Relaxed structures from a DFT study of these cases:
- a single Rh adatom on Si(111), with one CH3 on each top Si atom
- a 2-atom Rh cluster on Si(111), with one CH3 on each top Si atom
- a 3-atom Rh cluster on Si(111), with one CH3 on each top Si atom
- a 4-atom Rh cluster on Si(111), with one CH3 on each top Si atom
- a 5-atom Rh cluster on Si(111), with one CH3 on each top Si atom
- a 6-atom Rh cluster on Si(111), with one CH3 on each top Si atom

They can include metastable forms and reference structures, such as a clean host or a free molecule. Learned potentials proposed many of the starting structures, and made any amorphous part.

A slab (C9H36Rh2Si54, net moment 2 μB), relaxed in r2SCAN+rVV10 with the first 27 atoms held:
101
Lattice="11.531 0 0 -5.7655 9.9861 0 0 0 29.4" pbc="T T F"
H 1.919 1.111 2
H 5.762 1.111 2
H 9.606 1.111 2
H -0.003 4.44 2
H 3.841 4.44 2
H 7.684 4.44 2
H -1.925 7.769 2
H 1.919 7.769 2
H 5.762 7.769 2
Si 1.919 1.111 3.496
Si 5.762 1.111 3.496
Si 9.606 1.111 3.496
Si -0.003 4.44 3.496
Si 3.841 4.44 3.496
Si 7.684 4.44 3.496
Si -1.925 7.769 3.496
Si 1.919 7.769 3.496
Si 5.762 7.769 3.496
Si 3.841 0.002 4.28
Si 7.684 0.002 4.28
Si 11.528 0.002 4.28
Si 1.919 3.33 4.28
Si 5.762 3.33 4.28
Si 9.606 3.33 4.28
Si -0.003 6.659 4.28
Si 3.841 6.659 4.28
Si 7.684 6.659 4.28
Si 3.842 0.002 6.623
Si 7.68 0.008 6.626
Si 1.918 3.326 6.636
Si 5.76 3.336 6.63
Si 9.608 3.327 6.63
Si -3.842 6.653 6.621
Si 0.003 6.653 6.635
Si 3.827 6.654 6.633
Si 5.762 9.977 6.621
Si -0.003 2.204 7.406
Si 3.843 2.218 7.414
Si 7.681 2.227 7.413
Si -1.923 5.546 7.414
Si 5.76 5.56 7.406
Si -3.842 8.871 7.394
Si -0.003 8.878 7.404
Si 3.833 8.879 7.402
Si 1.915 5.537 7.454
Si -3.845 8.865 9.735
Si -0.013 8.91 9.749
Si 3.844 8.919 9.746
Si 0 2.216 9.752
Si 3.832 2.22 9.766
Si 7.678 2.243 9.763
Si -1.921 5.557 9.761
Si 5.75 5.562 9.751
Si 1.914 5.652 9.814
Si 1.919 1.09 10.54
Si 9.603 1.137 10.547
Si 0.004 4.423 10.533
Si 3.827 4.436 10.539
Si -1.919 7.773 10.541
Si 5.751 7.792 10.535
Si 5.758 1.129 10.552
Si 7.674 4.461 10.554
Si 1.919 7.857 10.556
Rh 1.912 4.363 12.037
C -1.913 7.744 12.445
C 5.776 7.967 12.433
C 1.985 0.937 12.453
C 5.76 1.075 12.462
C 9.569 1.105 12.458
H -1.029 3.525 12.525
C -0.313 4.342 12.458
C 7.623 4.458 12.463
C 4.172 4.66 12.455
H 4.599 5.654 12.548
C 1.885 7.833 12.457
H 4.929 3.921 12.699
H 5.673 9.024 12.682
H 5.214 0.201 12.821
H 9.07 0.203 12.817
H 2.999 1.21 12.79
H 7.056 3.602 12.833
H -0.758 5.269 12.816
H 7.141 5.362 12.841
H -2.609 6.993 12.824
H 1.232 7.027 12.801
H -0.918 7.502 12.822
H -3.994 9.92 12.818
H 6.777 1.016 12.85
H 10.575 1.117 12.882
H 1.181 1.603 12.888
H 5.286 1.959 12.895
H 9.03 1.966 12.858
H 8.622 4.405 12.895
H 4.955 7.45 12.927
H 2.877 7.628 12.864
H 6.713 7.608 12.863
H -2.198 8.71 12.862
H 1.53 8.777 12.872
H 0.434 4.011 13.292
H 3.436 4.585 13.323
Rh 2.122 2.858 13.97

A slab (C9H36Rh2Si54), relaxed in r2SCAN+rVV10 with the first 27 atoms held:
101
Lattice="11.531 0 0 -5.7655 9.9861 0 0 0 29.4" pbc="T T F"
H 1.919 1.111 2
H 5.762 1.111 2
H 9.606 1.111 2
H -0.003 4.44 2
H 3.841 4.44 2
H 7.684 4.44 2
H -1.925 7.769 2
H 1.919 7.769 2
H 5.762 7.769 2
Si 1.919 1.111 3.496
Si 5.762 1.111 3.496
Si 9.606 1.111 3.496
Si -0.003 4.44 3.496
Si 3.841 4.44 3.496
Si 7.684 4.44 3.496
Si -1.925 7.769 3.496
Si 1.919 7.769 3.496
Si 5.762 7.769 3.496
Si 3.841 0.002 4.28
Si 7.684 0.002 4.28
Si 11.528 0.002 4.28
Si 1.919 3.33 4.28
Si 5.762 3.33 4.28
Si 9.606 3.33 4.28
Si -0.003 6.659 4.28
Si 3.841 6.659 4.28
Si 7.684 6.659 4.28
Si 11.481 0.014 6.613
Si 1.901 3.311 6.633
Si 5.747 3.316 6.635
Si 9.566 3.325 6.639
Si -0.013 6.615 6.62
Si 3.844 6.657 6.625
Si 7.671 6.657 6.625
Si 1.885 9.974 6.629
Si -1.978 9.968 6.653
Si -0.038 2.227 7.42
Si 3.828 2.214 7.439
Si -1.941 5.548 7.411
Si 1.925 5.533 7.387
Si 5.759 5.539 7.407
Si -0.022 8.814 7.356
Si -3.919 8.882 7.381
Si 3.819 8.88 7.393
Si 7.646 2.206 7.454
Rh -1.187 9.757 9.227
Si 1.155 9.61 9.396
Si 1.934 5.466 9.725
Si -3.831 8.946 9.718
Si 3.859 8.902 9.743
Si -0.063 2.249 9.773
Si 3.805 2.236 9.803
Si 7.635 2.251 9.827
Si -1.887 5.631 9.753
Si 5.797 5.577 9.751
Si 5.809 7.792 10.534
Si -1.868 7.853 10.509
Si 9.562 1.137 10.571
Si 1.857 1.168 10.555
Si -0.014 4.462 10.552
Si 3.885 4.461 10.551
Si 7.735 4.523 10.557
Si 2.083 7.598 10.594
Si 5.715 1.26 10.825
Rh 0.183 8.717 11.303
C 5.731 7.789 12.437
C 1.859 1.118 12.458
C 9.531 1.139 12.476
C 0.034 4.504 12.455
C 3.861 4.521 12.456
C 7.753 4.569 12.463
C 1.944 7.687 12.515
C -2.008 7.903 12.452
C 5.692 1.509 12.726
H -2.828 8.56 12.742
H 1.185 0.347 12.835
H 8.801 0.416 12.845
H 2.859 0.908 12.84
H 9.235 2.123 12.844
H 1.043 4.308 12.822
H 8.77 4.439 12.839
H 3.374 5.432 12.807
H -0.275 5.485 12.824
H 7.377 5.521 12.84
H -2.197 6.896 12.83
H 5.048 7.013 12.787
H 5.368 8.748 12.811
H 10.504 0.897 12.906
H 1.535 2.077 12.868
H 3.326 3.667 12.875
H -0.629 3.752 12.886
H 7.14 3.772 12.885
H 4.875 4.52 12.857
H 6.707 7.6 12.884
H 2.867 8.096 12.928
H 1.18 8.435 12.925
H 5.42 2.531 12.987
H 1.706 6.734 12.982
H -1.128 8.275 13.018
H 6.682 1.299 13.137
H 4.979 0.84 13.21

A slab (C9H36Rh2Si54, net moment 4 μB), relaxed in PBEsol with the first 27 atoms held:
101
Lattice="11.531 0 0 -5.7655 9.9861 0 0 0 29.4" pbc="T T F"
H 1.919 1.111 2
H 5.762 1.111 2
H 9.606 1.111 2
H -0.003 4.44 2
H 3.841 4.44 2
H 7.684 4.44 2
H -1.925 7.769 2
H 1.919 7.769 2
H 5.762 7.769 2
Si 1.919 1.111 3.496
Si 5.762 1.111 3.496
Si 9.606 1.111 3.496
Si -0.003 4.44 3.496
Si 3.841 4.44 3.496
Si 7.684 4.44 3.496
Si -1.925 7.769 3.496
Si 1.919 7.769 3.496
Si 5.762 7.769 3.496
Si 3.841 0.002 4.28
Si 7.684 0.002 4.28
Si 11.528 0.002 4.28
Si 1.919 3.33 4.28
Si 5.762 3.33 4.28
Si 9.606 3.33 4.28
Si -0.003 6.659 4.28
Si 3.841 6.659 4.28
Si 7.684 6.659 4.28
Si 3.837 0.003 6.626
Si 11.527 0.001 6.625
Si 1.918 3.331 6.625
Si 5.763 3.332 6.629
Si 9.606 3.327 6.624
Si -0.002 6.665 6.618
Si 3.848 6.658 6.628
Si 7.682 6.658 6.628
Si 1.917 9.984 6.623
Si -0.002 2.22 7.405
Si 3.84 2.222 7.408
Si 7.683 2.216 7.404
Si 5.765 5.547 7.43
Si -1.92 5.551 7.389
Si 1.918 5.555 7.393
Si -3.849 8.877 7.41
Si -0.007 8.881 7.407
Si 3.839 8.878 7.404
Si -1.908 5.558 9.729
Si 1.909 5.563 9.736
Si 3.843 8.874 9.75
Si -0.002 2.218 9.751
Si 3.839 2.214 9.757
Si 7.688 2.202 9.75
Si 5.768 5.552 9.791
Si -3.851 8.876 9.758
Si -0.007 8.882 9.754
Si 1.916 1.109 10.547
Si 9.614 1.104 10.545
Si 0.001 4.439 10.534
Si 3.82 4.442 10.519
Si 7.715 4.427 10.504
Si -1.928 7.768 10.541
Si 1.916 7.777 10.542
Si 5.76 1.111 10.554
Si 5.76 7.777 10.567
C 0.021 4.449 12.44
C 7.85 4.36 12.414
C 3.701 4.502 12.434
C -1.948 7.729 12.446
C 1.893 7.799 12.446
C 1.912 1.11 12.452
C 5.722 1.075 12.453
C 9.623 1.103 12.45
C 5.723 7.825 12.467
H 8.581 3.598 12.721
H 2.537 0.294 12.847
H 10.222 0.263 12.836
H 4.719 0.783 12.803
H 0.892 0.974 12.843
H 10.06 2.035 12.844
H 2.307 2.058 12.85
H 0.647 3.629 12.827
H 4.355 3.632 12.803
H 6.828 4.07 12.815
H 2.656 4.376 12.758
H 0.424 5.399 12.825
H 8.172 5.381 12.75
H 4.073 5.497 12.773
H -1.291 6.933 12.831
H -2.968 7.544 12.825
H 0.871 7.644 12.826
H 4.688 7.782 12.839
H 2.249 8.77 12.824
H 6.18 8.752 12.847
H 6.442 0.343 12.851
H 8.604 1.01 12.855
H 5.944 2.058 12.907
H -0.99 4.32 12.853
H 2.539 7.017 12.872
H 6.261 6.965 12.931
H -1.6 8.685 12.866
Rh 4.84 4.33 14.499
Rh 6.95 5.148 14.467

A slab (C9H36Rh2Si54, net moment 4 μB), relaxed in rev-vdW-DF2 with the first 27 atoms held:
101
Lattice="11.531 0 0 -5.7655 9.9861 0 0 0 29.4" pbc="T T F"
H 1.919 1.111 2
H 5.762 1.111 2
H 9.606 1.111 2
H -0.003 4.44 2
H 3.841 4.44 2
H 7.684 4.44 2
H -1.925 7.769 2
H 1.919 7.769 2
H 5.762 7.769 2
Si 1.919 1.111 3.496
Si 5.762 1.111 3.496
Si 9.606 1.111 3.496
Si -0.003 4.44 3.496
Si 3.841 4.44 3.496
Si 7.684 4.44 3.496
Si -1.925 7.769 3.496
Si 1.919 7.769 3.496
Si 5.762 7.769 3.496
Si 3.841 0.002 4.28
Si 7.684 0.002 4.28
Si 11.528 0.002 4.28
Si 1.919 3.33 4.28
Si 5.762 3.33 4.28
Si 9.606 3.33 4.28
Si -0.003 6.659 4.28
Si 3.841 6.659 4.28
Si 7.684 6.659 4.28
Si 3.838 0.002 6.636
Si 11.528 0.001 6.636
Si 1.919 3.33 6.636
Si 5.763 3.331 6.639
Si 9.607 3.328 6.635
Si -0.002 6.663 6.629
Si 3.846 6.658 6.638
Si 7.682 6.659 6.638
Si 1.918 9.984 6.634
Si -0.002 2.22 7.429
Si 3.84 2.221 7.43
Si 7.685 2.216 7.425
Si 5.764 5.547 7.445
Si -1.921 5.55 7.415
Si 1.918 5.553 7.418
Si -3.848 8.878 7.431
Si -0.006 8.879 7.428
Si 3.84 8.878 7.428
Si -0.001 2.219 9.785
Si 3.842 2.213 9.788
Si 7.689 2.205 9.78
Si -1.909 5.557 9.766
Si 1.913 5.559 9.771
Si 5.768 5.552 9.812
Si -3.849 8.877 9.788
Si -0.004 8.88 9.784
Si 3.843 8.875 9.783
Si 7.709 4.43 10.547
Si 1.919 1.109 10.587
Si 5.765 1.109 10.588
Si 9.613 1.106 10.585
Si 0.002 4.439 10.576
Si 3.827 4.439 10.56
Si -1.926 7.768 10.58
Si 1.918 7.774 10.583
Si 5.762 7.775 10.598
C 1.917 1.111 12.502
C 5.745 1.087 12.497
C 9.615 1.106 12.501
C 0.012 4.447 12.492
C 7.816 4.375 12.468
C 3.723 4.491 12.486
C -1.945 7.742 12.495
C 1.9 7.789 12.497
C 5.735 7.801 12.508
H 8.51 3.59 12.79
H 2.683 4.367 12.812
H 8.162 5.365 12.831
H 4.1 5.468 12.838
H 2.537 0.295 12.898
H 6.422 0.317 12.893
H 10.207 0.265 12.891
H 4.735 0.867 12.869
H 0.898 0.982 12.895
H 8.595 1.016 12.9
H 10.052 2.035 12.896
H 2.315 2.057 12.898
H 6.044 2.053 12.931
H 0.628 3.626 12.885
H 4.361 3.642 12.876
H 6.795 4.14 12.867
H -1.002 4.324 12.896
H 0.415 5.393 12.882
H -1.308 6.936 12.886
H 2.532 6.994 12.915
H 6.297 6.955 12.95
H -2.966 7.583 12.874
H 0.879 7.646 12.88
H 4.705 7.727 12.887
H -1.578 8.691 12.909
H 2.272 8.748 12.882
H 6.17 8.733 12.898
Rh 6.893 5.037 14.738
Rh 4.768 4.218 14.764

A slab (C9H36Rh2Si54), relaxed in PBEsol with the first 27 atoms held:
101
Lattice="11.531 0 0 -5.7655 9.9861 0 0 0 29.4" pbc="T T F"
H 1.919 1.111 2
H 5.762 1.111 2
H 9.606 1.111 2
H -0.003 4.44 2
H 3.841 4.44 2
H 7.684 4.44 2
H -1.925 7.769 2
H 1.919 7.769 2
H 5.762 7.769 2
Si 1.919 1.111 3.496
Si 5.762 1.111 3.496
Si 9.606 1.111 3.496
Si -0.003 4.44 3.496
Si 3.841 4.44 3.496
Si 7.684 4.44 3.496
Si -1.925 7.769 3.496
Si 1.919 7.769 3.496
Si 5.762 7.769 3.496
Si 3.841 0.002 4.28
Si 7.684 0.002 4.28
Si 11.528 0.002 4.28
Si 1.919 3.33 4.28
Si 5.762 3.33 4.28
Si 9.606 3.33 4.28
Si -0.003 6.659 4.28
Si 3.841 6.659 4.28
Si 7.684 6.659 4.28
Si 3.856 0.001 6.621
Si 7.698 0.004 6.625
Si -1.93 3.347 6.614
Si 5.779 3.326 6.639
Si -0.017 6.673 6.611
Si 3.843 6.654 6.626
Si 7.677 6.659 6.63
Si 5.763 9.974 6.615
Si 1.938 3.312 6.667
Si -0.023 2.211 7.365
Si 7.707 2.217 7.415
Si 5.756 5.544 7.427
Si -1.928 5.56 7.414
Si 1.898 5.568 7.372
Si -3.837 8.887 7.395
Si 0.014 8.886 7.412
Si 3.846 8.872 7.403
Si 3.891 2.194 7.468
Si -0.05 2.241 9.696
Rh 1.98 3.436 9.693
Si 1.762 5.729 9.691
Si -3.862 8.892 9.733
Si 3.897 8.895 9.749
Si 3.874 2 9.81
Si 7.824 2.236 9.764
Si 5.726 5.525 9.776
Si -1.963 5.572 9.761
Si 0.003 8.864 9.764
Si -1.942 7.794 10.548
Si 5.785 7.751 10.531
Si 1.896 1.085 10.609
Si 9.695 1.103 10.581
Si 7.662 4.441 10.565
Si -0.055 4.514 10.613
Si 1.982 7.837 10.592
Si 6.12 0.988 10.724
Si 3.86 4.45 10.696
Rh 4.917 2.632 11.711
C 5.806 7.871 12.428
C 1.91 1.091 12.51
C 9.735 1.082 12.481
C -0.109 4.49 12.512
C 7.707 4.452 12.467
C 1.976 7.694 12.482
C -1.914 7.851 12.45
C 3.938 4.665 12.598
C 6.204 0.836 12.65
H 5.77 8.929 12.728
H 10.77 0.968 12.839
H 2.936 1.387 12.813
H 8.694 4.146 12.846
H 1.165 7.025 12.808
H 2.927 7.261 12.826
H 6.725 7.431 12.846
H -0.914 7.586 12.83
H -2.159 8.864 12.805
H 9.15 0.236 12.873
H 1.219 1.854 12.899
H 9.326 2.015 12.9
H -0.648 3.597 12.867
H 6.944 3.755 12.859
H 0.912 4.444 12.919
H -0.618 5.378 12.919
H 4.628 5.455 12.922
H 7.482 5.455 12.862
H -2.638 7.146 12.886
H 4.941 7.371 12.888
H 1.664 0.117 12.958
H 7.212 1.003 13.05
H 2.943 4.819 13.039
H 1.842 8.669 12.972
H 0.052 9.847 12.977
H 5.544 1.581 13.23
H 4.298 3.72 13.165

A slab (C9H36Rh2Si54, net moment 1.6 μB), relaxed in rev-vdW-DF2 with the first 27 atoms held:
101
Lattice="11.531 0 0 -5.7655 9.9861 0 0 0 29.4" pbc="T T F"
H 1.919 1.111 2
H 5.762 1.111 2
H 9.606 1.111 2
H -0.003 4.44 2
H 3.841 4.44 2
H 7.684 4.44 2
H -1.925 7.769 2
H 1.919 7.769 2
H 5.762 7.769 2
Si 1.919 1.111 3.496
Si 5.762 1.111 3.496
Si 9.606 1.111 3.496
Si -0.003 4.44 3.496
Si 3.841 4.44 3.496
Si 7.684 4.44 3.496
Si -1.925 7.769 3.496
Si 1.919 7.769 3.496
Si 5.762 7.769 3.496
Si 3.841 0.002 4.28
Si 7.684 0.002 4.28
Si 11.528 0.002 4.28
Si 1.919 3.33 4.28
Si 5.762 3.33 4.28
Si 9.606 3.33 4.28
Si -0.003 6.659 4.28
Si 3.841 6.659 4.28
Si 7.684 6.659 4.28
Si 7.683 0.008 6.634
Si -1.921 3.326 6.638
Si 1.918 3.324 6.646
Si 5.761 3.336 6.638
Si -3.843 6.659 6.63
Si 0.007 6.651 6.643
Si 3.824 6.653 6.642
Si -1.921 9.985 6.629
Si 5.764 9.975 6.628
Si -0.002 2.2 7.423
Si 3.845 2.213 7.427
Si 7.682 2.227 7.428
Si -1.923 5.547 7.423
Si 5.76 5.561 7.421
Si -3.84 8.874 7.42
Si 0 8.875 7.42
Si 3.835 8.877 7.42
Si 1.915 5.531 7.488
Si -0.003 2.209 9.776
Si 3.842 2.217 9.783
Si 7.681 2.245 9.785
Si -1.926 5.574 9.774
Si 5.755 5.583 9.772
Si -3.84 8.888 9.772
Si -0.008 8.91 9.771
Si 3.845 8.918 9.772
Si 1.915 5.653 9.86
Si 1.925 1.115 10.6
Si 5.764 1.126 10.582
Si 9.6 1.132 10.579
Si -0.019 4.408 10.563
Si 3.846 4.423 10.568
Si 7.674 4.463 10.582
Si -1.916 7.783 10.573
Si 5.759 7.804 10.571
Si 1.921 7.857 10.596
Rh 1.908 4.303 12.014
C 1.999 0.966 12.517
C 5.772 1.066 12.498
C 9.56 1.092 12.497
C -0.341 4.342 12.488
C 7.625 4.464 12.5
C 4.168 4.578 12.491
C -1.891 7.738 12.486
C 1.891 7.828 12.507
C 5.788 7.944 12.48
H -1.067 3.526 12.581
H 4.968 3.856 12.687
H 4.532 5.59 12.693
H -0.772 5.284 12.846
H 1.305 6.958 12.845
H 5.723 9.003 12.763
H 5.189 0.208 12.86
H 9.032 0.195 12.85
H 6.797 0.963 12.88
H 10.572 1.074 12.927
H 2.988 1.366 12.864
H 5.335 1.97 12.943
H 9.04 1.971 12.905
H 7.078 3.587 12.875
H 8.632 4.439 12.933
H 7.115 5.362 12.877
H -2.626 7.018 12.873
H -0.897 7.443 12.85
H 6.718 7.537 12.902
H 2.904 7.705 12.915
H -2.123 8.723 12.914
H 1.455 8.743 12.93
H -3.853 9.922 12.884
H 1.106 1.534 12.959
H 4.943 7.432 12.957
H 0.424 4.011 13.323
H 3.423 4.343 13.348
Rh 2.011 2.821 14.011

A slab (C9H36Rh3Si54, net moment 3 μB), relaxed in r2SCAN+rVV10 with the first 27 atoms held:
102
Lattice="11.531 0 0 -5.7655 9.9861 0 0 0 29.4" pbc="T T F"
H 1.919 1.111 2
H 5.762 1.111 2
H 9.606 1.111 2
H -0.003 4.44 2
H 3.841 4.44 2
H 7.684 4.44 2
H -1.925 7.769 2
H 1.919 7.769 2
H 5.762 7.769 2
Si 1.919 1.111 3.496
Si 5.762 1.111 3.496
Si 9.606 1.111 3.496
Si -0.003 4.44 3.496
Si 3.841 4.44 3.496
Si 7.684 4.44 3.496
Si -1.925 7.769 3.496
Si 1.919 7.769 3.496
Si 5.762 7.769 3.496
Si 3.841 0.002 4.28
Si 7.684 0.002 4.28
Si 11.528 0.002 4.28
Si 1.919 3.33 4.28
Si 5.762 3.33 4.28
Si 9.606 3.33 4.28
Si -0.003 6.659 4.28
Si 3.841 6.659 4.28
Si 7.684 6.659 4.28
Si 0 0 6.62
Si 7.679 0.007 6.625
Si 1.924 3.329 6.635
Si 5.763 3.333 6.629
Si 9.607 3.327 6.629
Si 0.009 6.642 6.636
Si 3.829 6.653 6.635
Si 7.686 6.655 6.621
Si -1.93 9.982 6.618
Si 0.002 2.216 7.405
Si 3.846 2.211 7.404
Si 7.682 2.223 7.419
Si -1.926 5.546 7.41
Si 5.762 5.556 7.406
Si -3.849 8.871 7.403
Si -0.009 8.871 7.387
Si 3.84 8.883 7.39
Si 1.924 5.534 7.473
Si 3.83 2.219 9.748
Si -3.849 8.867 9.748
Si -0.037 8.915 9.725
Si 3.864 8.928 9.729
Si 0.015 2.228 9.75
Si 7.679 2.235 9.772
Si -1.926 5.546 9.755
Si 1.916 5.639 9.846
Si 5.757 5.56 9.751
Si 1.923 1.094 10.545
Si 9.62 1.146 10.547
Si 0.006 4.441 10.542
Si 3.848 4.432 10.536
Si -1.928 7.762 10.542
Si 5.75 7.78 10.543
Si 1.915 7.883 10.49
Si 5.751 1.122 10.553
Si 7.674 4.454 10.559
Rh 1.978 4.385 12.118
C 1.983 1.047 12.448
C 4.223 4.335 12.438
C -1.987 7.735 12.445
C 5.721 7.864 12.446
C 1.904 7.991 12.396
C 5.784 0.968 12.463
C 9.654 1.133 12.459
H 4.872 3.465 12.497
C -0.293 4.377 12.45
C 7.631 4.44 12.466
H -0.924 3.5 12.588
H 4.769 5.226 12.733
H -0.824 5.279 12.745
H 1.013 7.4 12.743
H 3.007 0.877 12.788
H 6.802 1.084 12.84
H 10.68 1.183 12.83
H 7.008 3.623 12.834
H -2.702 6.982 12.782
H 2.888 7.608 12.76
H -2.305 8.698 12.848
H 5.473 8.876 12.767
H 1.778 9.006 12.766
H -0.342 9.97 12.766
H 9.203 0.227 12.863
H 1.354 0.256 12.858
H 1.66 2.009 12.871
H 9.108 1.985 12.869
H 8.628 4.318 12.89
H 7.213 5.369 12.856
H 4.969 7.199 12.877
H -1.022 7.486 12.891
H 6.689 7.606 12.877
H 5.163 1.706 12.971
H 3.535 4.138 13.379
H 0.443 4.226 13.366
Rh 2.01 6.278 14.011
Rh 1.988 4.081 14.67

A slab (C9H36Rh3Si54, net moment 0.5 μB), relaxed in r2SCAN+rVV10 with the first 27 atoms held:
102
Lattice="11.531 0 0 -5.7655 9.9861 0 0 0 29.4" pbc="T T F"
H 1.919 1.111 2
H 5.762 1.111 2
H 9.606 1.111 2
H -0.003 4.44 2
H 3.841 4.44 2
H 7.684 4.44 2
H -1.925 7.769 2
H 1.919 7.769 2
H 5.762 7.769 2
Si 1.919 1.111 3.496
Si 5.762 1.111 3.496
Si 9.606 1.111 3.496
Si -0.003 4.44 3.496
Si 3.841 4.44 3.496
Si 7.684 4.44 3.496
Si -1.925 7.769 3.496
Si 1.919 7.769 3.496
Si 5.762 7.769 3.496
Si 3.841 0.002 4.28
Si 7.684 0.002 4.28
Si 11.528 0.002 4.28
Si 1.919 3.33 4.28
Si 5.762 3.33 4.28
Si 9.606 3.33 4.28
Si -0.003 6.659 4.28
Si 3.841 6.659 4.28
Si 7.684 6.659 4.28
Si 0.017 -0.001 6.641
Si 3.836 0 6.622
Si -1.911 3.336 6.622
Si 1.903 3.331 6.638
Si 5.752 3.355 6.617
Si 3.837 6.646 6.619
Si -3.837 6.671 6.636
Si -0.009 6.651 6.626
Si 1.917 9.981 6.648
Si 3.84 2.221 7.393
Si 7.678 2.249 7.364
Si -1.926 5.546 7.424
Si 1.912 5.556 7.422
Si 5.769 5.572 7.425
Si -0.026 8.863 7.411
Si 3.863 8.856 7.394
Si -0.013 2.215 7.451
Si -3.829 8.879 7.458
Rh 7.735 0.014 9.725
Si 3.868 2.233 9.73
Si 7.599 2.326 9.69
Si 3.937 8.709 9.728
Si -0.045 2.19 9.81
Si -1.904 5.518 9.778
Si 1.901 5.545 9.773
Si 5.77 5.538 9.782
Si -0.105 8.822 9.762
Si -3.792 8.888 9.822
Si 3.826 4.441 10.542
Si 5.719 1.091 10.626
Si -0.007 4.396 10.596
Si 7.712 4.449 10.604
Si -1.959 7.701 10.632
Si 1.932 7.747 10.648
Si 2.024 1.181 10.716
Rh 5.766 9.927 10.674
Si 9.476 1.1 10.911
Si 5.78 7.625 10.883
C 3.74 4.447 12.44
C 5.72 1.09 12.523
C -0.001 4.428 12.496
C 7.746 4.371 12.496
C -1.87 7.714 12.528
C 2.256 1.312 12.609
C 1.928 7.743 12.554
C 9.342 1.146 12.75
Rh 4.273 9.188 12.723
H 8.435 3.586 12.812
H 2.769 4.082 12.771
H 3.855 5.46 12.822
C 5.791 7.207 12.756
H 6.395 0.309 12.874
H 4.732 0.896 12.934
H 3.024 2.022 12.906
H 6.076 2.04 12.926
H 0.63 3.632 12.891
H 4.513 3.823 12.894
H 6.762 4.133 12.903
H -1.007 4.281 12.892
H 8.073 5.319 12.926
H 0.383 5.378 12.872
H 5.782 6.129 12.907
H -1.25 6.896 12.896
H 0.901 7.768 12.929
H -1.451 8.655 12.888
H 5.629 9.918 12.871
H 2.516 0.328 13.002
H 2.415 6.875 12.995
H -2.862 7.601 12.965
H 2.351 8.683 12.986
H 1.311 1.592 13.077
H 8.338 1.199 13.172
H 6.69 7.618 13.212
H 10.028 1.81 13.278
H 4.936 7.549 13.427

A slab (C9H36Rh3Si54, net moment 2.9 μB), relaxed in PBEsol with the first 27 atoms held:
102
Lattice="11.531 0 0 -5.7655 9.9861 0 0 0 29.4" pbc="T T F"
H 1.919 1.111 2
H 5.762 1.111 2
H 9.606 1.111 2
H -0.003 4.44 2
H 3.841 4.44 2
H 7.684 4.44 2
H -1.925 7.769 2
H 1.919 7.769 2
H 5.762 7.769 2
Si 1.919 1.111 3.496
Si 5.762 1.111 3.496
Si 9.606 1.111 3.496
Si -0.003 4.44 3.496
Si 3.841 4.44 3.496
Si 7.684 4.44 3.496
Si -1.925 7.769 3.496
Si 1.919 7.769 3.496
Si 5.762 7.769 3.496
Si 3.841 0.002 4.28
Si 7.684 0.002 4.28
Si 11.528 0.002 4.28
Si 1.919 3.33 4.28
Si 5.762 3.33 4.28
Si 9.606 3.33 4.28
Si -0.003 6.659 4.28
Si 3.841 6.659 4.28
Si 7.684 6.659 4.28
Si 7.679 0.006 6.622
Si 1.924 3.329 6.632
Si 5.763 3.334 6.626
Si 9.608 3.326 6.626
Si 0.012 6.64 6.634
Si 3.825 6.65 6.633
Si 7.686 6.653 6.621
Si -1.931 9.98 6.616
Si 5.766 9.982 6.617
Si 0.002 2.212 7.396
Si 3.846 2.21 7.396
Si 7.683 2.223 7.409
Si -1.923 5.545 7.406
Si 5.759 5.555 7.404
Si -3.849 8.868 7.403
Si -0.01 8.869 7.381
Si 3.839 8.88 7.385
Si 1.923 5.531 7.48
Si 0.015 2.222 9.738
Si 3.825 2.22 9.739
Si 5.748 5.561 9.748
Si -3.85 8.867 9.748
Si -0.042 8.921 9.717
Si 3.865 8.931 9.723
Si 7.677 2.238 9.757
Si -1.918 5.546 9.75
Si 1.914 5.651 9.85
Si 1.923 1.096 10.543
Si 5.749 1.129 10.54
Si 9.616 1.147 10.536
Si 0.01 4.423 10.548
Si 3.837 4.423 10.543
Si 7.674 4.455 10.546
Si -1.926 7.76 10.538
Si 5.748 7.778 10.54
Si 1.912 7.893 10.491
Rh 1.951 4.429 12.1
C 5.782 0.989 12.448
C 1.994 1.065 12.442
C 9.65 1.134 12.445
C 4.161 4.351 12.446
C 7.636 4.429 12.449
C -1.98 7.724 12.44
C 5.722 7.846 12.441
C 1.889 8.046 12.39
C -0.27 4.355 12.454
H -0.845 3.433 12.621
H 4.766 3.442 12.566
H -0.855 5.239 12.741
H 4.745 5.235 12.731
H 1.765 9.088 12.719
H 5.404 0.004 12.762
H 9.166 0.233 12.85
H 2.996 0.752 12.775
H 6.811 1.097 12.826
H 10.687 1.15 12.816
H 1.819 2.088 12.845
H 6.941 3.657 12.812
H -2.743 7.003 12.774
H 0.954 7.482 12.76
H 2.894 7.674 12.789
H 5.533 8.878 12.777
H 1.255 0.375 12.876
H 9.127 2.011 12.857
H 8.634 4.22 12.865
H 7.296 5.396 12.852
H 4.923 7.214 12.867
H -1.019 7.41 12.883
H 6.683 7.524 12.869
H -2.244 8.709 12.855
H 5.165 1.749 12.95
H 3.446 4.223 13.436
H 0.475 4.271 13.43
Rh 1.972 6.387 13.901
Rh 1.959 4.206 14.644
